Relaxed structures: amorphous Ge42Sb26Te32

A learned potential made each cell by melting and quenching, and DFT then relaxed it at 0 K.

A cell of the glass, with its volume free (Ge42Sb26Te32), relaxed in r2SCAN+rVV10:
100
Lattice="14.4587 0 0 0 14.4587 0 0 0 14.4587" pbc="T T T"
Sb 10.662 5.631 0.027
Ge 3.089 6.336 0.179
Ge 10.804 11.828 0.229
Te 7.387 13.227 0.554
Te 13.345 12.339 0.71
Sb 12.817 1.985 0.865
Te 0.647 6.162 1.159
Ge 1.419 10.057 1.494
Ge 2.241 12.412 1.547
Te 7.856 9.394 1.895
Te 5.837 3.51 1.998
Ge 11.951 4.271 2.039
Te 4.653 7.059 2.142
Te 2.275 2.617 2.306
Ge 10.144 10.652 2.304
Ge 11.855 8.875 2.432
Sb 8.023 1.535 2.456
Te 4.721 12.352 2.499
Sb 8.447 6.714 2.702
Ge 0.002 1.29 2.827
Ge 3.009 8.898 2.986
Te 10.608 14.361 2.983
Ge 14.071 9.712 3.171
Te 9.721 3.668 3.463
Ge 1.226 13.563 3.532
Sb 13.307 12.242 3.58
Ge 0.969 5.932 3.756
Ge 13.343 4.713 4.081
Ge 10.507 7.677 4.123
Ge 2.868 0.905 4.232
Sb 9.314 12.238 4.311
Ge 5.209 4.349 4.385
Ge 3.998 10.653 4.377
Sb 5.443 0.241 4.554
Ge 2.636 4.3 4.704
Ge 13.667 2.418 4.913
Sb 1.21 8.324 4.894
Sb 6.513 6.677 4.952
Ge 11.813 6.06 5.395
Sb 6.409 10.015 5.438
Ge 2.38 12.175 5.545
Sb 11 1.919 5.643
Ge 9.481 9.27 5.782
Te 6.316 2.642 6.114
Te 11.356 11.245 6.071
Sb 1.667 2.252 6.251
Ge 10.511 4.452 6.703
Te 13.113 7.809 6.9
Sb 4.129 13.672 6.972
Te 2.87 6.181 7.059
Ge 6.343 12.159 7.148
Sb 8.186 5.836 7.179
Te 8.374 13.839 7.237
Te 0.969 10.987 7.45
Te 5.254 8.782 7.756
Ge 9.624 8.018 7.919
Ge 0.484 6.359 8.126
Te 13.999 3.939 8.319
Ge 14.324 13.362 8.274
Te 11.754 0.761 8.406
Sb 4.486 3.403 8.478
Ge 10.35 12.485 8.482
Ge 11.53 4.599 8.896
Ge 6.647 4.884 9.197
Sb 6.305 10.814 9.436
Te 5.887 1.14 9.588
Te 8.968 9.946 9.615
Te 1.881 0.336 9.698
Sb 11.395 7.099 9.755
Ge 10.511 2.576 9.894
Te 3.169 11.126 10.27
Te 0.418 7.637 10.419
Ge 8.352 3.625 10.48
Sb 3.238 7.45 10.542
Te 13.407 12.192 10.612
Sb 6.597 6.93 10.926
Sb 14.234 1.969 11.122
Te 2.975 4.621 11.076
Te 8.807 13.471 11.33
Ge 1.433 12.805 11.401
Sb 9.304 6.079 11.501
Ge 5.604 1.194 12.177
Ge 11.314 2.279 12.169
Sb 12.553 4.686 12.438
Ge 4.576 11.723 12.448
Sb 12.806 0.02 12.62
Ge 6.48 13.387 12.555
Ge 7.419 2.873 12.657
Te 10.566 9.854 12.956
Ge 3.178 8.294 13.11
Te 6.456 5.332 13.384
Te 1.022 9.73 13.389
Te 3.364 1.098 13.533
Ge 3.939 4.194 13.584
Ge 2.755 13.007 13.606
Sb 0.325 3.394 13.684
Te 5.398 9.597 13.688
Ge 9.645 13.94 13.827
Sb 9.525 2.279 14.303
Sb 12.304 8.084 14.359

A cell of the glass, with its volume free (Ge42Sb26Te32), relaxed in r2SCAN+rVV10:
100
Lattice="14.3774 0 0 0 14.3774 0 0 0 14.3774" pbc="T T T"
Sb 11.463 2.099 0.117
Sb 10.558 13.656 0.209
Sb 13.808 11.129 0.427
Te 3.226 12.995 0.488
Sb 6.512 1.391 0.703
Ge 1.234 3.187 0.965
Sb 3.472 10.191 1.043
Sb 2.71 6.803 1.13
Ge 9.596 3.453 1.511
Ge 7.645 7.356 1.628
Te 7.654 11.838 1.576
Te 0.644 0.731 1.655
Sb 6.338 5.003 1.715
Sb 8.909 0.78 2.17
Sb 10.247 6.644 2.251
Te 14.299 8.795 2.562
Te 12.246 12.725 2.574
Ge 5.584 10.602 2.656
Sb 12.558 1.456 2.829
Ge 4.964 1.405 2.94
Ge 1.724 4.947 2.899
Te 13.211 4.574 2.966
Sb 10.703 9.47 3.046
Ge 3.329 13.846 2.973
Ge 2.105 10.068 3.385
Ge 6.784 8.642 3.537
Ge 3.806 3.558 3.815
Ge 10.077 3.243 4.02
Ge 4.885 12.345 4.267
Sb 1.535 12.398 4.661
Te 6.392 0.073 4.796
Ge 12.747 9.176 4.819
Te 8.696 9.637 5.002
Ge 2.955 8.413 5.069
Te 9.987 5.723 5.161
Ge 1.601 6.338 5.187
Ge 5.293 7.691 5.244
Ge 12.561 5.189 5.437
Te 7.917 2.787 5.507
Te 10.015 13.354 5.485
Te 13.818 0.915 5.641
Te 2.627 2.052 5.609
Te 5.324 5.087 5.595
Ge 13.725 11.266 5.817
Ge 13.837 7.223 6.076
Ge 3.694 11.934 6.393
Ge 12.4 13.241 6.622
Ge 12.919 3.112 6.829
Ge 9.268 1.108 6.952
Ge 2.806 9.78 7.109
Ge 4.865 1.572 7.201
Sb 2.553 4.883 7.331
Te 11.221 9.964 7.5
Ge 6.061 8.319 7.585
Te 6.437 10.972 7.638
Ge 0.526 10.287 7.781
Ge 3.606 13.902 7.981
Ge 10.963 2.457 8.117
Sb 9.402 11.992 8.394
Ge 14.368 7.976 8.454
Te 10.676 6.947 8.577
Te 0.037 4.152 8.734
Te 7.42 4.692 8.723
Te 1.131 14.258 8.77
Te 7.604 0.509 8.876
Ge 3.921 8.525 8.896
Ge 11.727 13.222 9.023
Ge 2.152 6.853 9.137
Ge 9.955 4.433 9.24
Sb 7.876 7.423 9.425
Te 4.272 3 9.552
Ge 0.858 11.805 9.66
Te 12.03 1.151 10.123
Ge 6.4 11.527 10.323
Te 4.528 13.558 10.465
Sb 12.811 7.497 10.567
Ge 13.01 11.919 10.669
Ge 4.573 9.877 10.815
Te 9.207 10.472 10.887
Sb 1.889 3.002 11.058
Ge 7.876 2.263 11.308
Ge 2.385 5.691 11.347
Ge 11.753 9.894 11.276
Sb 2.66 11.559 11.617
Te 10.328 3.589 11.707
Sb 5.07 5.731 11.762
Te 8.697 14.146 12.279
Te 0.696 9.268 12.407
Sb 8.897 6.613 12.479
Te 13.401 13.339 12.823
Sb 4.895 8.314 12.97
Sb 0.8 6.617 13.373
Te 13.697 3.721 13.555
Sb 7.642 8.874 13.755
Sb 6.352 13.152 13.785
Te 3.415 2.645 13.888
Sb 7.929 4.171 13.863
Te 11.415 7.138 13.864
Sb 11.195 10.048 13.924
Ge 4.392 5.14 14.27

A cell of the glass, with its volume free (Ge42Sb26Te32), relaxed in r2SCAN+rVV10:
100
Lattice="14.4842 0 0 0 14.4842 0 0 0 14.4842" pbc="T T T"
Sb 8.101 0.454 0.318
Sb 4.266 7.971 0.417
Ge 12.594 10.018 0.4
Sb 3.632 13.835 0.376
Ge 1.581 8.258 0.594
Te 7.261 6.833 0.676
Sb 8.781 9.422 0.703
Te 10.704 5.217 0.756
Ge 1.257 0.38 0.934
Te 10.705 11.884 0.934
Ge 2.074 4.345 1.108
Te 5.099 1.513 1.464
Ge 8.073 4.306 1.503
Ge 0.341 10.335 1.502
Ge 13.094 4.599 1.626
Sb 11.22 8.267 1.871
Te 12.01 0.354 2.41
Ge 1.393 2.359 2.449
Ge 1.798 6.466 2.373
Sb 0.204 12.902 2.474
Sb 9.389 1.758 2.568
Ge 6.152 12.19 2.674
Te 4.537 8.946 3.122
Sb 13.733 6.623 3.205
Sb 13.399 2.726 3.423
Te 2.743 12.11 3.412
Te 5.535 4.921 3.566
Ge 6.894 7.502 3.737
Te 7.935 10.422 3.708
Sb 7.659 14.336 3.722
Ge 14.083 9.93 3.981
Sb 11.408 10.152 4.033
Sb 3.281 2.113 4.376
Te 9.81 6.177 4.399
Ge 3.325 6.851 4.355
Te 14.371 14.419 5.479
Te 1.212 8.495 5.587
Sb 9.622 13.474 5.608
Sb 2.682 13.998 5.595
Sb 9.917 2.942 5.838
Ge 10.661 8.264 5.76
Ge 14.241 11.758 5.893
Ge 6.266 4.074 5.995
Sb 14.334 5.954 5.977
Sb 6.098 1.354 6.073
Ge 7.991 11.444 6.176
Te 6.3 7.864 6.476
Te 5.464 11.936 6.563
Ge 8.476 5.216 6.69
Sb 2.028 3.23 6.804
Ge 8.557 9.114 6.845
Te 12.395 3.365 7.241
Ge 12.445 7.319 7.347
Te 11.977 11.439 7.288
Sb 8.609 0.963 7.5
Te 4.215 4.818 7.553
Te 1.432 11.685 8.022
Te 2.517 0.929 8.52
Ge 5.147 1.001 8.535
Sb 10.929 5.447 8.46
Te 1.892 7.657 9.109
Ge 13.74 10.7 9.066
Ge 13.841 8.238 9.291
Te 9.37 8.547 9.251
Sb 5.613 12.905 9.338
Te 13.536 0.556 9.514
Te 8.472 12.602 9.545
Te 7.792 3.768 9.727
Sb 7.033 6.606 10.216
Te 11.056 1.438 10.488
Ge 5.638 2.412 10.491
Sb 1.614 3.697 10.502
Ge 2.529 12.95 10.845
Ge 11.41 5.867 11.028
Te 5.798 9.533 11.04
Ge 8.301 10.338 10.961
Te 12.594 11.867 11.213
Ge 2.077 6.218 11.305
Ge 13.161 7.554 11.594
Ge 0.164 13.764 11.552
Ge 12.043 3.572 11.684
Te 6.189 0.225 11.929
Ge 3.644 2.762 12.008
Te 4.571 6.245 12.126
Ge 3.549 0.285 12.366
Ge 14.337 3.073 12.394
Sb 9.067 6.468 12.36
Ge 12.07 9.559 12.545
Ge 9.634 9.115 12.698
Te 2.437 10.99 12.761
Ge 0.545 6.976 13.142
Sb 10.28 13.636 13.178
Te 8.245 3.016 13.375
Ge 4.856 10.197 13.447
Ge 14.27 0.834 13.469
Ge 10.861 3.077 13.743
Ge 0.145 4.739 14.142
Ge 11.937 0.885 14.301
Sb 4.456 3.921 14.33
Te 6.612 11.942 14.386

A cell of the glass, with its volume free (Ge42Sb26Te32), relaxed in r2SCAN+rVV10:
100
Lattice="14.3493 0 0 0 14.3493 0 0 0 14.3493" pbc="T T T"
Sb 11.453 3.707 0.102
Ge 4.146 5.537 0.144
Ge 10.288 1.02 0.157
Te 8.015 10.945 0.203
Ge 3.406 1.848 0.313
Ge 3.897 12.188 0.434
Ge 1.357 8.654 0.506
Sb 12.595 6.406 0.63
Te 7.673 0.837 0.881
Ge 7.448 3.494 0.853
Te 6.215 7.009 0.898
Te 9.646 6.923 1.039
Te 13.778 10.522 1.019
Ge 1.823 3.35 1.475
Ge 3.22 10.039 1.467
Te 11.206 13.337 1.584
Ge 3.34 14.219 1.715
Ge 0.826 14.093 1.896
Ge 2.903 5.402 2.291
Ge 5.122 8.826 2.488
Ge 1.344 7.318 2.664
Sb 10.863 10.055 2.688
Sb 6.689 10.988 2.706
Te 10.72 3.332 2.8
Te 0.193 2.038 3.148
Ge 13.46 6.377 3.137
Ge 0.283 11.963 3.07
Ge 7.076 4.453 3.152
Ge 9.353 5.539 3.272
Ge 2.469 11.001 3.614
Ge 7.559 14.322 3.554
Ge 10.045 13.806 3.86
Sb 4.52 0.431 3.996
Ge 12.19 8.249 4.129
Te 8.476 9.257 4.127
Sb 4.544 4.968 4.35
Te 7.544 2.357 4.849
Ge 4.74 7.665 4.752
Ge 10.927 11.715 4.819
Sb 2.172 8.646 4.9
Ge 3.335 12.678 5.229
Te 11.553 1.003 5.329
Sb 12.564 4.82 5.276
Sb 2.221 1.628 5.425
Sb 10.388 6.778 5.461
Sb 13.543 12.109 5.506
Ge 9.936 3.055 6.12
Sb 2.041 4.591 6.145
Sb 13.81 9.176 6.15
Sb 5.182 11.054 6.278
Ge 0.037 6.321 6.601
Te 7.225 12.925 6.573
Sb 6.654 7.976 6.713
Sb 9.258 10.876 6.791
Ge 1.449 13.55 6.831
Te 7.324 5.203 7.201
Te 4.662 1.865 7.528
Te 13.875 2.337 7.733
Ge 4.087 4.555 8.016
Te 3 7.471 8.258
Sb 11.578 8.872 8.255
Te 9.112 1.811 8.441
Ge 12.093 4.266 8.436
Sb 1.697 9.986 8.529
Sb 11.825 0.278 8.642
Te 4.271 11.356 8.961
Sb 2.961 0.336 9.206
Ge 5.388 8.538 9.209
Te 9.727 12.566 9.162
Te 14.305 5.674 9.251
Ge 8.349 5.497 9.63
Te 13.797 12.514 9.671
Ge 9.584 7.694 9.783
Ge 11.662 10.994 9.927
Te 7.956 9.75 10.098
Ge 13.147 7.822 10.213
Sb 1.087 2.131 10.544
Sb 3.215 4.083 10.635
Ge 8.996 3.21 10.798
Te 6.091 6.299 10.844
Te 11.67 3.686 11.104
Ge 12.386 0.963 11.242
Te 0.78 9.284 11.184
Te 6.474 13.236 11.349
Sb 5.721 2.89 11.407
Ge 4.459 0.552 11.509
Sb 11.124 7.442 12.015
Te 10.101 14.253 12.111
Te 4.694 9.408 12.421
Te 11.15 10.248 12.434
Sb 2.375 6.168 12.577
Sb 7.311 8.304 12.575
Te 2.359 12.447 12.597
Ge 2.172 0.843 12.748
Ge 13.952 12.081 12.896
Ge 5.807 11.664 13.302
Ge 9.05 4.835 13.632
Te 0.44 4.364 13.741
Te 13.907 0.348 13.971
Ge 5.269 3.38 14.014

A cell of the glass, with its volume free (Ge42Sb26Te32), relaxed in r2SCAN+rVV10:
100
Lattice="14.4288 0 0 0 14.4288 0 0 0 14.4288" pbc="T T T"
Ge 8.536 9.802 0.14
Ge 1.096 6.861 0.245
Te 5.7 14.344 0.31
Sb 2.522 2.121 0.442
Te 7.615 7.418 0.562
Ge 11.686 5.338 0.671
Ge 8.597 2.628 1.09
Te 0.992 13.232 1.113
Sb 8.773 14.347 1.569
Te 13.932 9.212 1.669
Sb 6.387 3.938 1.81
Ge 13.227 11.774 1.778
Te 11.663 0.378 1.878
Ge 4.719 1.803 2.041
Te 14.223 5.357 2.071
Sb 2.49 10.161 2.135
Te 5.354 10.955 2.2
Te 3.425 7.383 2.279
Te 9.47 11.087 2.265
Te 10.636 7.425 2.395
Sb 0.442 2.172 2.908
Te 10.735 3.552 2.903
Ge 1.68 14.224 3.485
Ge 6.191 8.595 3.567
Ge 12.95 7.892 3.823
Ge 4.078 0.273 3.97
Te 7.039 5.349 4.213
Ge 9.681 5.615 4.162
Ge 5.256 12.544 4.241
Ge 8.889 14.081 4.227
Te 2.578 3.547 4.254
Sb 1.396 6.139 4.307
Ge 12.848 12.266 4.251
Ge 12.873 3.205 4.523
Ge 11.328 14.195 4.485
Sb 8.474 9.788 4.631
Ge 7.546 12.257 5.1
Ge 0.658 12.775 5.191
Te 7.808 1.76 5.261
Te 12.357 10.025 5.462
Sb 1.528 10.27 5.559
Te 13.509 5.338 6.023
Ge 5.439 9.21 6.01
Ge 11.898 1.602 6.095
Sb 4.009 11.454 6.318
Sb 3.671 1.179 6.57
Ge 10.329 5.382 6.623
Ge 9.757 2.825 6.738
Te 3.806 7.381 7.1
Ge 1.338 14.191 7.111
Sb 10.314 8.391 7.307
Te 5.759 3.517 7.549
Te 7.929 6.325 7.54
Ge 7.255 12.47 7.486
Ge 13.921 1.385 7.567
Te 0.639 3.739 7.911
Ge 6.689 10.128 8.017
Sb 11.958 12.813 7.992
Ge 5.456 14.089 8.124
Sb 0.769 10.384 8.452
Sb 9.276 13.542 8.814
Ge 8.89 2.636 9.055
Ge 2.982 8.966 9.069
Ge 1.637 12.839 9.203
Ge 6.617 1.634 9.254
Sb 3.889 4.781 9.318
Te 12.429 8.484 9.39
Ge 12.796 0.477 9.537
Sb 8.634 9.06 9.537
Ge 4.925 10.363 9.72
Te 11.962 4.75 9.819
Ge 8.335 5.004 9.891
Ge 11.946 11.03 10.032
Te 2.527 2.316 10.081
Ge 11.068 2.229 10.178
Sb 4.181 12.891 10.168
Sb 9.453 11.468 10.829
Te 2.415 7.244 10.991
Ge 10.113 6.32 11.14
Sb 0.277 14.082 11.233
Sb 5.962 5.029 11.361
Ge 5.889 2.362 11.564
Sb 6.094 8.957 11.67
Sb 14.125 4.451 11.8
Ge 13.328 11.907 11.959
Te 0.572 9.945 12.293
Sb 3.734 0.966 12.401
Ge 10.758 2.438 12.567
Te 9.324 0.23 12.667
Ge 3.829 8.382 12.93
Te 13.159 6.775 13.025
Te 9.42 4.635 13.218
Te 6.759 11.196 13.201
Te 10.835 9.437 13.328
Ge 7.308 1.75 13.504
Te 2.5 4.635 13.639
Te 13.116 2.525 13.715
Sb 2.833 10.786 13.696
Sb 11.572 12.088 14.066
Sb 4.905 6.336 14.373

A cell of the glass, with its volume free (Ge42Sb26Te32), relaxed in r2SCAN+rVV10:
100
Lattice="14.5124 0 0 0 14.5124 0 0 0 14.5124" pbc="T T T"
Te 12.901 14.371 0.145
Te 12.011 10.042 0.499
Sb 0.014 8.694 0.576
Te 11.539 3.75 0.894
Sb 4.289 13.02 1.014
Ge 0.892 11.13 1.178
Ge 9.055 4.533 1.269
Sb 8.701 10.665 1.407
Te 5.392 3.693 1.509
Ge 12.629 6.129 1.605
Te 9.248 7.111 1.585
Ge 13.196 12.204 1.621
Sb 2.444 4.298 1.691
Ge 8.279 13.391 1.673
Te 2.177 0.914 1.876
Ge 5.709 6.475 1.99
Te 2.959 7.048 2.5
Sb 6.501 9.472 2.909
Te 2.87 11.096 2.851
Ge 6.135 13.533 2.852
Te 10.21 0.148 3.009
Sb 13.166 2.218 3.159
Te 14.376 4.811 3.231
Ge 11.038 6.632 3.508
Te 8.175 3.64 3.65
Ge 10.23 10.762 3.612
Ge 11.792 12.639 3.617
Sb 1.21 13.578 3.891
Sb 5.2 1.102 4.18
Ge 6.375 11.674 4.375
Te 13.875 8.828 4.536
Ge 11.229 8.793 4.749
Te 3.259 3.948 4.8
Sb 8.022 8.05 4.916
Ge 10.109 4.805 5.004
Ge 1.981 6.338 5.027
Sb 5.997 6.003 5.109
Ge 11.815 3.093 5.293
Ge 8.641 11.591 5.322
Te 0.461 1.487 5.412
Sb 3.413 13.908 5.709
Sb 0.238 11.083 5.937
Ge 12.454 12.461 6.002
Sb 9.206 14.185 6.221
Ge 6.719 0.811 6.331
Te 4.048 7.723 6.395
Sb 4.76 11.516 6.473
Te 13.586 4.446 6.781
Ge 13.343 0.012 6.966
Ge 11.264 1.386 6.991
Ge 10.5 8.96 7.167
Sb 7.974 9.79 7.196
Ge 9.489 4.941 7.419
Ge 7.027 4.969 7.424
Ge 5.997 2.772 7.738
Sb 3.273 3.306 7.726
Ge 6.139 13.401 7.794
Ge 2.756 0.604 8.07
Ge 3.707 6.071 8.448
Ge 13.989 10.335 8.408
Sb 11.446 11.135 8.404
Sb 10.781 6.85 8.718
Sb 14.069 7.656 8.76
Te 8.539 13.151 8.806
Ge 0.479 14.316 8.852
Sb 10.17 2.805 8.975
Sb 12.836 3.867 9.454
Ge 4.761 14.404 9.522
Te 6.087 6.155 9.563
Te 3.077 10.993 9.72
Ge 0.632 11.976 9.821
Ge 1.973 7.147 9.915
Te 6.39 1.895 10.142
Te 11.709 14.206 10.557
Te 2.657 2.841 10.666
Te 6.536 9.335 10.726
Sb 13.984 1.379 10.768
Te 10.968 9.936 11.058
Ge 1.699 5.12 11.329
Sb 12.838 7.783 11.394
Ge 4.099 13.044 11.494
Sb 2.848 8.837 11.827
Te 9.175 5.821 11.88
Ge 6.107 11.551 12.041
Ge 14.231 11.595 12.071
Te 8.56 12.416 12.383
Ge 0.286 9.231 12.477
Ge 11.895 12.352 12.597
Ge 7.914 8.128 12.849
Te 9.489 1.771 12.914
Te 14.142 5.022 12.948
Sb 5.507 3.864 13.197
Te 5.45 0.545 13.514
Ge 8.182 3.977 13.465
Te 1.766 12.479 13.563
Sb 2.234 6.101 13.71
Te 5.556 6.782 13.688
Ge 7.961 14.432 13.915
Ge 0.881 0.56 13.953
Te 5.393 10.595 14.391
